Relaxed point defects in YSbI6 (R3)

Each is one defect in a periodic cell, named by the atoms that it adds and removes. Nearby atoms may have rearranged, and its site needn't be the most stable one. Unless it was free, the lattice is the bulk crystal's, which may come from another functional.

I in place of one Y atom (I37Sb6Y5, charge +1, atomic moments summing to 0.7 μB), relaxed in r2SCAN+rVV10:
48
Lattice="3.7425 10.8036 -6.8955 11.2274 2.1607 6.8955 11.2274 -2.1607 -6.8955" pbc="T T T"
I 12.623 8.626 -11.949
I 15.032 8.608 -10.251
I 13.661 2.291 -8.606
I 13.861 6.489 -8.628
I 9.909 8.667 -8.597
I 17.415 8.616 -8.508
I 5.124 8.29 -5.51
I 12.523 4.418 -5.298
I 19.832 8.641 -5.333
I 8.725 2.11 -5.166
I 16.102 2.091 -5.21
I 19.983 4.365 -5.248
I 8.774 6.431 -5.23
I 16.24 6.398 -5.243
I 12.43 8.64 -5.235
I 8.719 10.853 -5.192
I 16.203 10.87 -5.213
I 12.426 -0.055 -5.104
Sb 3.858 6.407 -3.697
Y 7.549 4.31 -3.48
Y 14.943 4.34 -3.46
Y 22.463 4.342 -3.484
Sb 11.227 6.5 -3.488
Sb 18.705 6.468 -3.513
Y 11.241 10.786 -3.496
Y 18.703 10.821 -3.514
Sb 15.023 0.024 -3.416
Sb 7.504 0.061 -3.269
I 17.455 4.355 -1.764
I 6.222 6.395 -1.764
I 21.171 6.487 -1.775
I 17.517 8.628 -1.765
I 17.455 -0.05 -1.706
I 6.176 2.202 -1.731
I 13.793 2.182 -1.688
I 21.25 2.199 -1.716
I 9.988 4.363 -1.731
I 13.704 6.459 -1.736
I 10.03 8.646 -1.736
I 13.675 10.876 -1.726
I 9.75 0.26 -1.394
I 16.255 6.373 1.648
I 12.536 8.583 1.606
I 16.354 2.06 1.662
I 8.708 2.203 1.714
I 12.447 4.328 1.687
Sb 11.232 2.196 3.44
I 13.701 2.136 5.152

I in place of one Y atom (I37Sb6Y5, charge -1, atomic moments summing to 0.7 μB), loosely relaxed in r2SCAN+rVV10:
48
Lattice="3.7425 10.8036 -6.8955 11.2274 2.1607 6.8955 11.2274 -2.1607 -6.8955" pbc="T T T"
I 13.736 2.259 -8.72
I 13.966 6.507 -8.686
I 17.323 8.769 -8.737
I 10.011 4.305 -8.633
I 9.753 8.665 -8.434
I 13.064 0.379 -5.508
I 20.017 4.414 -5.257
I 5.065 8.539 -5.305
I 16.325 2.218 -5.193
I 12.563 4.409 -5.248
I 8.802 6.349 -5.197
I 16.285 6.471 -5.219
I 12.448 8.592 -5.162
I 19.834 8.652 -5.214
I 16.14 10.825 -5.199
I 10.899 -1.42 -5.148
I 8.686 1.96 -5.138
I 8.784 10.787 -5.105
I 23.241 10.389 -4.904
Y 7.482 4.213 -3.491
Y 15.045 4.288 -3.503
Y 22.509 4.379 -3.525
Sb 18.72 6.475 -3.451
Sb 3.815 6.68 -3.454
Y 18.623 10.826 -3.467
Sb 11.258 6.42 -3.434
Y 11.248 10.751 -3.402
Sb 7.481 -0.102 -3.175
Sb 15.035 -0.113 -3.225
I 21.2 2.259 -1.812
I 13.809 2.19 -1.7
I 9.969 4.261 -1.733
I 17.487 4.343 -1.713
I 6.288 6.391 -1.746
I 13.743 6.382 -1.709
I 10.053 8.589 -1.678
I 17.48 8.614 -1.713
I 13.713 10.876 -1.669
I 9.775 -0.121 -1.556
I 17.528 -0.129 -1.558
I 6.224 2.149 -1.645
I 12.581 8.595 1.614
I 8.686 2.122 1.739
I 12.424 4.306 1.667
I 16.318 6.44 1.666
I 16.138 2.116 1.767
Sb 11.173 2.189 3.421
I 13.621 2.121 5.206

I in place of one Y atom (I37Sb6Y5, charge -3, atomic moments summing to 0.7 μB), loosely relaxed in r2SCAN+rVV10:
48
Lattice="3.7425 10.8036 -6.8955 11.2274 2.1607 6.8955 11.2274 -2.1607 -6.8955" pbc="T T T"
I 13.844 6.449 -8.855
I 17.302 8.581 -8.728
I 13.618 2.116 -8.598
I 9.901 8.456 -8.614
I 12.476 -0.641 -5.603
I 12.554 4.801 -5.589
I 4.984 8.38 -5.37
I 19.848 8.572 -5.37
I 16.074 2.094 -5.272
I 16.198 10.772 -5.254
I 19.98 4.257 -5.229
I 8.696 6.339 -5.243
I 16.17 6.285 -5.223
I 12.344 8.712 -5.183
I 8.72 10.706 -5.216
I 23.672 10.743 -5.18
I 8.826 2.008 -5.098
Sb 14.497 -0.344 -3.674
Sb 18.627 6.384 -3.575
Sb 11.175 6.502 -3.551
Sb 3.767 6.625 -3.552
Y 18.741 10.669 -3.557
Y 14.753 4.03 -3.481
Y 7.398 4.16 -3.476
Sb 7.775 -0.307 -3.354
Y 22.463 4.309 -3.404
Y 11.122 10.859 -3.385
I 12.434 1.944 -3.194
I 17.444 4.308 -1.879
I 6.233 6.403 -1.797
I 13.653 6.368 -1.806
I 17.45 8.544 -1.816
I 17.378 -0.092 -1.722
I 21.21 2.078 -1.73
I 9.872 4.432 -1.706
I 21.08 6.346 -1.703
I 9.972 8.619 -1.726
I 13.647 10.782 -1.709
I 6.328 2.13 -1.621
I 9.906 -0.357 -1.538
I 14.466 2.41 -0.882
I 16.293 6.282 1.614
I 12.434 8.511 1.636
I 8.715 2.1 1.7
I 12.342 4.279 1.729
I 16.316 2.111 1.898
Sb 11.181 2.081 3.425
I 13.714 1.944 5.071

I in place of one Sb atom (I37Sb5Y6, charge +2), relaxed in r2SCAN+rVV10:
48
Lattice="3.7425 10.8036 -6.8955 11.2274 2.1607 6.8955 11.2274 -2.1607 -6.8955" pbc="T T T"
Y 14.987 8.794 -10.432
I 13.712 2.25 -8.718
I 13.805 6.452 -8.738
I 17.43 8.635 -8.684
I 9.95 8.647 -8.611
I 4.929 8.635 -5.363
I 12.569 0.009 -5.27
I 19.921 4.37 -5.254
I 8.697 2.094 -5.247
I 16.258 2.175 -5.155
I 12.478 4.386 -5.193
I 16.227 6.433 -5.207
I 8.754 6.465 -5.199
I 12.451 8.614 -5.176
I 19.867 8.626 -5.213
I 8.795 10.816 -5.182
I 23.711 10.836 -5.226
I 16.23 10.852 -5.207
I 3.743 6.491 -3.619
Y 7.599 4.243 -3.526
Y 22.336 4.267 -3.525
Y 18.697 10.789 -3.451
Sb 7.426 -0.045 -3.447
Sb 15.04 0.007 -3.432
Y 14.963 4.303 -3.445
Sb 11.257 6.499 -3.442
Sb 18.673 6.519 -3.448
Y 11.245 10.817 -3.444
I 6.239 2.191 -1.769
I 6.161 6.435 -1.827
I 21.217 6.447 -1.771
I 17.458 -0.031 -1.676
I 13.756 2.137 -1.719
I 21.331 2.193 -1.661
I 13.689 6.424 -1.714
I 17.492 8.635 -1.73
I 13.716 10.841 -1.728
I 9.914 -0.146 -1.645
I 9.885 4.4 -1.65
I 2.43 -0.199 -1.526
I 17.348 4.484 -1.546
I 10.183 8.678 -1.546
I 16.23 6.562 1.538
I 12.52 8.594 1.534
I 8.797 2.139 1.719
I 16.2 2.137 1.731
I 12.464 4.313 1.707
Sb 11.237 2.128 3.44

I in place of one Sb atom (I37Sb5Y6, charge -2), relaxed in r2SCAN+rVV10:
48
Lattice="3.7425 10.8036 -6.8955 11.2274 2.1607 6.8955 11.2274 -2.1607 -6.8955" pbc="T T T"
I 12.664 8.888 -12.207
Y 15.059 8.399 -10.355
I 10.009 8.59 -8.65
I 13.824 6.527 -8.57
I 17.501 8.705 -8.563
I 13.528 2.134 -8.327
I 5.192 8.805 -5.287
I 16.171 2.138 -5.24
I 12.467 4.393 -5.249
I 20.079 4.38 -5.169
I 8.72 6.434 -5.155
I 16.269 6.419 -5.243
I 19.761 8.647 -5.237
I 12.411 8.664 -5.222
I 8.788 10.879 -5.193
I 16.286 10.867 -5.192
I 12.51 0.005 -5.087
I 8.717 2.206 -5.1
I 22.971 7.259 -4.969
Y 14.964 4.306 -3.554
Sb 14.938 -0.002 -3.457
Y 22.775 4.55 -3.481
Sb 11.208 6.481 -3.499
Sb 7.631 0.004 -3.411
Sb 18.731 6.393 -3.442
Y 11.253 10.822 -3.439
Y 18.716 10.832 -3.396
Y 7.416 4.413 -3.257
I 21.26 2.263 -1.864
I 2.527 0.071 -1.76
I 17.44 4.242 -1.804
I 13.743 6.44 -1.799
I 10.059 -0.051 -1.732
I 17.5 -0.052 -1.683
I 13.806 2.214 -1.701
I 10.025 4.358 -1.704
I 6.125 6.36 -1.653
I 17.528 8.639 -1.678
I 10.017 8.654 -1.74
I 13.721 10.876 -1.698
I 6.377 2.096 -1.607
I 21.074 6.327 -1.58
I 16.441 6.073 1.618
I 16.329 2.025 1.7
I 8.799 2.107 1.669
I 12.44 4.33 1.668
I 14.154 7.92 1.864
Sb 11.241 2.249 3.45

I in place of one Sb atom (I37Sb5Y6, charge -4), loosely relaxed in r2SCAN+rVV10:
48
Lattice="3.7425 10.8036 -6.8955 11.2274 2.1607 6.8955 11.2274 -2.1607 -6.8955" pbc="T T T"
I 12.536 8.704 -12.116
I 13.592 5.13 -10.952
Y 14.906 7.897 -10.317
I 9.976 8.686 -8.609
I 17.381 8.782 -8.589
I 13.737 1.916 -8.518
I 10.234 4.231 -8.539
I 14.111 6.889 -7.716
I 8.808 11.14 -5.377
I 16.159 2.174 -5.28
I 8.923 6.314 -5.285
I 8.752 2.184 -5.159
I 16.586 6.34 -5.163
I 5.628 8.828 -5.186
I 16.258 10.738 -5.155
I 12.366 -0.184 -5.079
I 12.499 4.417 -5.076
I 20.05 8.508 -5.125
I 12.313 8.759 -5.125
I 19.999 4.1 -4.773
Y 23.058 4.817 -3.69
Sb 7.631 0.029 -3.456
Sb 14.788 -0.009 -3.518
Y 15.084 4.284 -3.485
Y 7.247 4.446 -3.487
Y 18.74 10.723 -3.488
Y 11.144 10.928 -3.414
Sb 18.89 6.317 -3.307
Sb 11.164 6.543 -3.349
I 9.376 8.806 -2.247
I 14.041 6.572 -1.989
I 10.024 -0.119 -1.828
I 17.371 0.013 -1.652
I 6.361 2.16 -1.715
I 13.735 2.239 -1.701
I 21.387 2.163 -1.681
I 9.902 4.387 -1.739
I 17.462 4.256 -1.605
I 6.219 6.385 -1.644
I 17.637 8.652 -1.606
I 13.558 10.833 -1.612
I 11.658 7.762 0.378
I 16.243 6.456 1.611
I 16.244 2.051 1.688
I 8.787 2.165 1.711
I 12.442 4.257 1.755
Sb 11.238 2.261 3.568
I 13.772 2.09 5.152

I in place of one Sb atom (I37Sb5Y6, charge +1, atomic moments summing to 0.7 μB), relaxed in r2SCAN+rVV10:
48
Lattice="3.7425 10.8036 -6.8955 11.2274 2.1607 6.8955 11.2274 -2.1607 -6.8955" pbc="T T T"
Y 15.037 8.728 -10.501
I 13.87 6.406 -8.738
I 17.424 8.695 -8.652
I 9.942 8.668 -8.622
I 13.503 1.992 -8.411
I 5.077 8.923 -5.477
I 8.703 2.113 -5.255
I 12.511 0.108 -5.207
I 16.252 2.188 -5.17
I 12.494 4.386 -5.202
I 20.02 4.428 -5.224
I 16.242 6.446 -5.223
I 8.755 6.45 -5.201
I 12.436 8.605 -5.215
I 19.905 8.653 -5.228
I 16.223 10.846 -5.23
I 23.7 10.815 -5.22
I 8.768 10.868 -5.218
Sb 7.463 -0.051 -3.462
Sb 15.012 0.031 -3.45
Y 7.598 4.243 -3.502
Y 14.976 4.329 -3.458
I 3.792 6.445 -3.533
Sb 11.251 6.497 -3.459
Sb 18.704 6.532 -3.461
Y 11.22 10.793 -3.47
Y 18.695 10.817 -3.486
Y 22.381 4.213 -3.335
I 6.273 2.176 -1.752
I 6.197 6.445 -1.81
I 9.94 -0.164 -1.7
I 17.447 -0.056 -1.704
I 21.105 2.075 -1.707
I 13.787 2.177 -1.702
I 9.924 4.381 -1.666
I 13.691 6.439 -1.704
I 21.174 6.462 -1.717
I 10.067 8.657 -1.663
I 17.503 8.673 -1.725
I 13.687 10.789 -1.733
I 17.406 4.45 -1.646
I 16.226 6.523 1.646
I 8.758 2.091 1.666
I 16.239 2.132 1.676
I 12.396 4.309 1.722
I 12.578 8.534 1.727
Sb 11.194 2.113 3.424
I 13.699 2.126 5.176

I in place of one Sb atom (I37Sb5Y6, charge -1, atomic moments summing to 0.7 μB), relaxed in r2SCAN+rVV10:
48
Lattice="3.7425 10.8036 -6.8955 11.2274 2.1607 6.8955 11.2274 -2.1607 -6.8955" pbc="T T T"
I 12.629 8.915 -12.2
Y 15.003 8.524 -10.315
I 13.842 6.522 -8.607
I 10.021 8.599 -8.64
I 17.485 8.707 -8.577
I 9.86 4.172 -8.473
I 13.604 2.118 -8.366
I 12.467 4.392 -5.252
I 16.282 6.41 -5.253
I 5.091 8.813 -5.27
I 12.563 -0.025 -5.168
I 16.19 2.131 -5.242
I 20.09 4.371 -5.178
I 19.774 8.646 -5.244
I 12.435 8.655 -5.222
I 8.794 10.854 -5.197
I 16.28 10.875 -5.177
I 8.71 2.205 -5.112
I 8.705 6.457 -5.135
I 23.016 7.25 -4.932
Y 14.965 4.305 -3.55
Sb 14.981 -0.006 -3.46
Y 22.732 4.533 -3.493
Sb 11.212 6.49 -3.491
Y 11.266 10.818 -3.455
Sb 7.571 0.025 -3.41
Sb 18.736 6.394 -3.449
Y 18.723 10.805 -3.386
Y 7.438 4.387 -3.282
I 21.324 2.291 -1.818
I 17.455 4.231 -1.827
I 13.735 6.432 -1.792
I 2.512 -0.008 -1.673
I 10.04 0.004 -1.728
I 17.502 -0.042 -1.696
I 13.795 2.191 -1.73
I 10.008 4.38 -1.69
I 5.96 6.305 -1.731
I 17.525 8.616 -1.681
I 10.042 8.665 -1.73
I 13.715 10.879 -1.69
I 6.337 2.117 -1.606
I 16.472 6.071 1.567
I 16.297 2.04 1.721
I 8.811 2.14 1.695
I 12.472 4.329 1.699
I 14.219 7.909 1.901
Sb 11.25 2.227 3.465

I in place of one Sb atom (I37Sb5Y6, charge -3, atomic moments summing to 0.7 μB), relaxed in r2SCAN+rVV10:
48
Lattice="3.7425 10.8036 -6.8955 11.2274 2.1607 6.8955 11.2274 -2.1607 -6.8955" pbc="T T T"
I 12.507 5.534 -10.429
Y 14.928 8.273 -10.386
I 17.497 8.688 -8.67
I 10.003 8.62 -8.61
I 13.814 2.07 -8.54
I 9.833 3.987 -8.269
I 14.257 6.817 -7.925
I 23.816 11.068 -5.379
I 16.223 2.097 -5.312
I 12.523 4.324 -5.291
I 8.767 6.429 -5.255
I 8.783 10.865 -5.269
I 12.474 -0.148 -5.157
I 16.46 6.395 -5.167
I 5.02 8.575 -5.215
I 12.395 8.737 -5.209
I 16.315 10.812 -5.202
I 8.72 2.171 -5.1
I 19.99 8.545 -5.125
I 20.113 4.355 -5.033
Y 15.037 4.221 -3.619
Sb 11.201 6.45 -3.551
Sb 14.912 -0.056 -3.526
Y 11.239 10.851 -3.453
Sb 7.585 0.054 -3.445
Y 7.284 4.45 -3.433
Y 22.849 4.67 -3.429
Y 18.764 10.744 -3.439
Sb 18.794 6.358 -3.33
I 13.858 6.4 -1.999
I 9.875 8.642 -1.923
I 10.038 -0.062 -1.797
I 13.774 2.179 -1.78
I 21.403 2.246 -1.797
I 10.027 4.356 -1.813
I 2.536 -0.072 -1.709
I 17.419 -0.071 -1.688
I 6.381 2.141 -1.659
I 17.408 4.215 -1.743
I 17.531 8.642 -1.664
I 13.649 10.864 -1.68
I 6.368 6.409 -1.567
I 12.49 7.955 0.832
I 16.31 6.436 1.641
I 16.26 2.08 1.714
I 8.807 2.157 1.696
I 12.48 4.295 1.745
Sb 11.298 2.249 3.473

Y in place of one I atom (I35Sb6Y7, charge +2), loosely relaxed in r2SCAN+rVV10:
48
Lattice="3.7425 10.8036 -6.8955 11.2274 2.1607 6.8955 11.2274 -2.1607 -6.8955" pbc="T T T"
Y 14.918 8.592 -10.499
I 13.71 2.194 -8.619
I 9.979 8.625 -8.601
I 14.005 6.565 -8.524
Y 18.587 10.663 -7.167
I 16.362 2.38 -5.358
I 12.375 -0.068 -5.288
I 8.659 2.071 -5.271
I 8.796 6.359 -5.253
I 19.954 8.728 -5.253
I 16.243 10.602 -5.253
I 23.709 10.772 -5.255
I 12.461 4.295 -5.246
I 19.987 4.369 -5.203
I 16.3 6.533 -5.225
I 5.042 8.629 -5.169
I 12.414 8.583 -5.226
I 8.594 10.559 -5.055
Y 15.036 4.292 -3.7
Sb 14.638 -0.327 -3.532
Y 7.492 4.297 -3.514
Y 22.53 4.383 -3.536
Y 11.178 10.651 -3.485
Sb 7.549 -0.002 -3.447
Sb 18.674 6.318 -3.394
Sb 3.82 6.449 -3.426
Sb 11.25 6.371 -3.447
Y 18.658 10.769 -3.197
I 9.929 -0.055 -1.781
I 17.434 0.027 -1.782
I 6.273 2.086 -1.766
I 13.621 2.174 -1.781
I 21.236 2.153 -1.764
I 13.737 6.324 -1.769
I 6.301 6.433 -1.767
I 9.941 4.27 -1.742
I 17.426 4.343 -1.72
I 21.186 6.371 -1.705
I 13.646 10.866 -1.739
I 10.098 8.57 -1.627
I 17.466 8.577 -1.64
I 16.003 2.026 1.613
I 12.346 4.3 1.627
I 8.611 2.11 1.723
I 16.212 6.505 1.678
I 12.563 8.659 1.682
Sb 11.049 2.255 3.436
I 13.619 2.168 5.168

Y in place of one I atom (I35Sb6Y7, charge +4), relaxed in r2SCAN+rVV10:
48
Lattice="3.7425 10.8036 -6.8955 11.2274 2.1607 6.8955 11.2274 -2.1607 -6.8955" pbc="T T T"
Y 14.952 8.514 -10.306
I 10.205 4.194 -8.69
I 17.504 8.591 -8.689
I 13.792 6.399 -8.586
I 9.961 8.643 -8.594
Y 11.269 2.031 -6.776
I 12.608 -0.325 -5.409
I 20.048 8.356 -5.385
I 8.638 2.137 -5.296
I 19.899 4.206 -5.289
I 12.656 4.288 -5.325
I 8.781 6.404 -5.251
I 12.523 8.552 -5.261
I 8.89 10.812 -5.267
I 16.278 2.092 -5.211
I 16.285 6.383 -5.186
I 4.975 8.523 -5.214
I 16.293 10.754 -5.199
I 23.734 10.769 -5.2
Y 18.992 10.475 -3.742
Sb 18.624 6.318 -3.522
Sb 3.824 6.481 -3.535
Y 11.298 10.629 -3.503
Sb 7.514 -0.15 -3.35
Sb 15.182 -0.075 -3.423
Y 15.082 4.18 -3.378
Y 7.475 4.392 -3.415
Sb 11.196 6.475 -3.447
I 10.052 -0.059 -1.769
I 21.127 2.239 -1.822
I 2.417 4.023 -1.835
I 10.017 4.272 -1.81
I 13.724 6.328 -1.766
I 17.66 8.653 -1.783
I 17.539 -0.147 -1.731
I 13.836 2.027 -1.734
I 6.428 2.131 -1.675
I 6.189 6.437 -1.683
I 10.049 8.509 -1.75
I 13.751 10.79 -1.747
I 17.504 4.31 -1.646
I 12.477 4.146 1.53
I 12.579 8.58 1.565
I 8.955 2.053 1.677
I 16.27 6.468 1.691
I 16.204 2.13 1.819
Y 11.268 6.396 3.06
Sb 11.238 1.999 3.286

Y in place of one I atom (I35Sb6Y7, charge +3, atomic moments summing to 0.5 μB), relaxed in r2SCAN+rVV10:
48
Lattice="3.7425 10.8036 -6.8955 11.2274 2.1607 6.8955 11.2274 -2.1607 -6.8955" pbc="T T T"
Y 14.895 8.524 -10.283
I 10.23 4.152 -8.723
I 17.449 8.597 -8.661
I 13.775 6.377 -8.577
I 9.785 8.698 -8.613
Y 11.273 2.02 -6.792
I 16.197 10.632 -5.418
I 12.589 -0.304 -5.336
I 8.647 2.129 -5.291
I 12.64 4.276 -5.3
I 19.936 4.273 -5.277
I 12.49 8.542 -5.311
I 19.946 8.506 -5.291
I 16.294 2.061 -5.193
I 5.071 4.335 -5.229
I 16.306 6.341 -5.208
I 8.779 6.42 -5.247
I 4.968 8.554 -5.192
I 23.697 10.73 -5.197
I 8.844 10.774 -5.215
Y 18.691 10.636 -3.696
Y 11.421 10.794 -3.623
Sb 18.641 6.377 -3.525
Sb 3.826 6.472 -3.544
Sb 7.409 -0.171 -3.382
Sb 15.199 -0.096 -3.403
Y 15.088 4.164 -3.384
Y 7.504 4.386 -3.415
Sb 11.197 6.547 -3.427
I 9.927 -0.086 -1.757
I 21.294 2.145 -1.799
I 2.469 4.036 -1.803
I 10.006 4.337 -1.756
I 13.744 6.339 -1.789
I 10.145 8.624 -1.764
I 17.543 8.646 -1.78
I 13.852 10.709 -1.788
I 17.537 -0.157 -1.697
I 13.809 2.042 -1.745
I 6.357 2.129 -1.743
I 17.524 4.3 -1.67
I 6.2 6.423 -1.683
I 12.623 4.105 1.576
I 12.576 8.543 1.581
I 8.93 2.124 1.691
I 16.167 2.117 1.731
Y 11.315 6.28 3.056
Sb 11.729 1.767 3.427

Y in place of one I atom (I35Sb6Y7, charge +1, atomic moments summing to 0.5 μB), relaxed in r2SCAN+rVV10:
48
Lattice="3.7425 10.8036 -6.8955 11.2274 2.1607 6.8955 11.2274 -2.1607 -6.8955" pbc="T T T"
Y 14.999 8.611 -10.789
Sb 17.804 8.77 -9.268
I 13.946 6.577 -8.722
I 13.67 2.225 -8.613
I 9.976 8.645 -8.576
I 4.972 8.478 -5.395
I 16.399 10.69 -5.395
I 12.449 -0.003 -5.306
I 16.158 2.119 -5.296
I 12.415 4.432 -5.324
I 16.265 6.463 -5.345
I 20.014 8.822 -5.298
I 23.599 10.803 -5.324
I 8.709 2.089 -5.242
I 19.963 4.31 -5.238
I 8.735 6.414 -5.234
I 12.271 8.754 -5.225
I 8.308 10.849 -4.604
Y 14.98 4.194 -3.75
Y 7.498 4.298 -3.499
Y 22.498 4.389 -3.539
Sb 18.638 6.363 -3.531
Sb 3.784 6.451 -3.466
Sb 11.248 6.464 -3.481
Sb 7.657 -0.012 -3.421
Y 11.157 10.814 -3.346
Y 18.708 10.791 -3.265
I 13.764 6.415 -1.89
I 10.06 -0.146 -1.817
I 17.711 0.316 -1.786
I 21.305 2.134 -1.781
I 9.971 4.345 -1.753
I 17.419 4.42 -1.818
I 6.255 6.427 -1.767
I 21.126 6.396 -1.758
I 13.709 10.867 -1.755
I 6.387 2.101 -1.684
I 13.632 2.283 -1.75
I 17.455 8.585 -1.742
I 10.103 8.643 -1.579
Y 15.14 0.157 -0.373
I 12.378 4.33 1.62
I 12.55 8.613 1.628
I 8.689 2.094 1.679
I 16.115 2.201 1.748
I 16.231 6.418 1.697
Sb 11.13 2.259 3.405
I 13.668 2.156 5.171

Sb in place of one I atom (I35Sb7Y6, charge +2), loosely relaxed in r2SCAN+rVV10:
48
Lattice="3.7425 10.8036 -6.8955 11.2274 2.1607 6.8955 11.2274 -2.1607 -6.8955" pbc="T T T"
Y 14.756 8.961 -10.662
Sb 17.909 7.641 -8.774
I 9.888 8.558 -8.823
I 13.709 2.304 -8.521
I 14.721 7.137 -8.296
I 19.484 8.57 -5.545
I 23.619 10.705 -5.35
I 8.873 11.016 -5.396
I 12.604 0.046 -5.323
I 8.615 2.107 -5.317
I 8.777 6.336 -5.267
I 12.459 4.394 -5.158
I 19.993 4.387 -5.225
I 12.377 8.604 -5.24
I 16.044 10.836 -5.234
I 4.967 4.569 -5.147
I 16.123 2.137 -5.047
I 16.121 6.335 -4.98
I 5.713 8.934 -4.539
Sb 7.311 -0.029 -3.576
Y 18.569 10.756 -3.586
Y 11.285 10.901 -3.584
Y 7.579 4.218 -3.482
Y 22.434 4.403 -3.491
Sb 11.227 6.4 -3.517
Sb 18.616 6.411 -3.414
Sb 14.97 -0.254 -3.327
Y 14.906 4.158 -3.243
Sb 3.854 6.394 -3.238
I 9.868 0.106 -1.861
I 6.179 2.073 -1.863
I 9.608 8.834 -1.927
I 17.438 -0.07 -1.71
I 21.307 2.248 -1.696
I 9.982 4.303 -1.715
I 21.19 6.498 -1.737
I 17.47 8.645 -1.723
I 13.651 10.822 -1.744
I 13.669 1.943 -1.616
I 17.438 4.374 -1.589
I 13.591 6.386 -1.618
I 6.243 6.062 -1.468
I 16.124 2.109 1.594
I 8.739 2.266 1.656
I 12.48 4.364 1.747
I 12.64 8.747 1.837
Sb 11.201 2.224 3.429
I 13.662 2.029 5.171

Sb in place of one I atom (I35Sb7Y6, charge +4), loosely relaxed in r2SCAN+rVV10:
48
Lattice="3.7425 10.8036 -6.8955 11.2274 2.1607 6.8955 11.2274 -2.1607 -6.8955" pbc="T T T"
I 13.049 9.06 -12.281
Y 15.095 8.33 -10.025
I 13.671 2.131 -8.673
I 13.573 6.369 -8.57
I 10.059 8.73 -8.591
I 17.489 8.654 -8.384
Sb 10.71 0.908 -5.616
I 8.277 2.335 -5.548
I 19.97 4.391 -5.276
I 12.547 8.439 -5.271
I 16.225 1.986 -5.2
I 12.298 3.82 -5.151
I 5.055 4.313 -5.155
I 16.164 6.387 -5.213
I 8.727 6.487 -5.179
I 19.907 8.712 -5.172
I 8.803 10.782 -5.162
I 16.231 10.89 -5.167
I 5.06 8.674 -5.078
Y 22.472 4.44 -3.622
Y 11.391 10.626 -3.613
Y 14.967 4.224 -3.519
Sb 3.703 6.385 -3.458
Sb 18.686 6.459 -3.517
Sb 11.219 6.407 -3.418
Sb 15.24 -0.023 -3.303
Sb 7.195 0.056 -3.348
Y 7.441 4.581 -3.307
Y 18.633 10.712 -3.325
I 10.757 0.518 -2.649
I 17.457 4.284 -1.862
I 21.193 6.508 -1.809
I 10.138 8.529 -1.756
I 17.546 -0.183 -1.732
I 2.494 -0.028 -1.651
I 6.27 2.147 -1.685
I 21.162 2.376 -1.737
I 9.901 4.339 -1.664
I 13.687 6.287 -1.732
I 13.729 10.809 -1.727
I 17.491 8.583 -1.642
I 14.165 2.121 -1.481
I 6.081 6.43 -1.512
I 8.841 2.06 1.638
I 12.614 8.651 1.559
I 12.425 4.306 1.674
I 16.271 2.112 1.75
Sb 11.281 2.115 3.409

Sb in place of one I atom (I35Sb7Y6, charge -2), loosely relaxed in r2SCAN+rVV10:
48
Lattice="3.7425 10.8036 -6.8955 11.2274 2.1607 6.8955 11.2274 -2.1607 -6.8955" pbc="T T T"
I 12.475 8.654 -12.053
Y 15.117 8.685 -10.336
I 13.73 6.464 -8.661
I 13.69 2.204 -8.602
I 9.938 8.661 -8.634
Sb 17.292 8.584 -8.305
I 16.215 2.238 -5.262
I 8.817 10.788 -5.27
I 16.275 10.842 -5.322
I 12.458 -0.07 -5.249
I 8.711 2.153 -5.187
I 12.499 4.394 -5.244
I 19.98 4.362 -5.205
I 8.756 6.432 -5.221
I 16.231 6.485 -5.16
I 4.943 8.599 -5.249
I 12.457 8.642 -5.216
I 19.972 8.621 -5.199
Sb 7.524 -0.033 -3.458
Y 15.004 4.185 -3.529
Y 7.486 4.33 -3.464
Sb 3.737 6.515 -3.462
Sb 11.281 6.514 -3.47
Sb 18.688 6.478 -3.474
Y 18.735 10.81 -3.534
Y 11.137 10.858 -3.489
Y 22.453 4.298 -3.441
Sb 14.618 -0.419 -2.998
I 13.727 6.468 -1.774
I 13.736 10.772 -1.809
I 9.934 -0.058 -1.718
I 17.577 -0.066 -1.651
I 21.269 2.141 -1.722
I 6.313 2.193 -1.7
I 9.944 4.387 -1.716
I 17.444 4.393 -1.704
I 21.184 6.408 -1.695
I 6.216 6.473 -1.748
I 10.026 8.649 -1.724
I 17.524 8.678 -1.746
I 13.708 2.37 -1.621
I 8.799 2.107 1.646
I 16.241 2.125 1.648
I 12.432 4.338 1.688
I 16.247 6.507 1.679
I 12.486 8.581 1.678
Sb 11.244 2.088 3.383
I 13.716 2.072 5.158

Sb in place of one I atom (I35Sb7Y6, charge -4), loosely relaxed in r2SCAN+rVV10:
48
Lattice="3.7425 10.8036 -6.8955 11.2274 2.1607 6.8955 11.2274 -2.1607 -6.8955" pbc="T T T"
I 12.478 8.724 -12.042
Y 15.111 8.514 -10.314
I 13.823 2.1 -8.666
I 13.921 6.3 -8.716
I 9.94 8.683 -8.636
I 9.977 4.266 -8.509
Sb 17.312 8.551 -8.266
I 8.872 10.861 -5.367
I 12.494 4.359 -5.292
I 8.678 6.459 -5.269
I 5.073 8.584 -5.279
I 12.474 8.66 -5.285
I 16.266 10.902 -5.272
I 12.434 -0.138 -5.217
I 16.157 2.232 -5.235
I 19.896 8.598 -5.176
I 8.603 2.295 -5.108
I 16.229 6.502 -5.073
I 19.945 4.216 -4.958
Sb 4.132 6.115 -3.738
Y 11.188 10.869 -3.597
Sb 7.561 0.112 -3.477
Y 14.949 4.192 -3.521
Y 22.61 4.484 -3.481
Sb 11.168 6.468 -3.509
Y 18.748 10.804 -3.497
Y 7.002 4.755 -3.351
Sb 18.714 6.414 -3.413
Sb 14.576 -0.463 -2.964
I 10.031 8.703 -1.873
I 9.965 -0.052 -1.759
I 9.893 4.4 -1.849
I 13.629 6.466 -1.795
I 13.727 10.852 -1.809
I 17.62 -0.103 -1.681
I 21.384 2.214 -1.683
I 6.267 2.283 -1.716
I 17.438 4.287 -1.722
I 17.497 8.703 -1.73
I 13.65 2.402 -1.601
I 6.744 6.713 -1.212
I 16.197 6.239 1.32
I 12.044 8.672 1.475
I 16.256 2.076 1.624
I 8.821 2.195 1.607
I 12.391 4.385 1.648
Sb 11.242 2.202 3.411
I 13.731 2.123 5.135
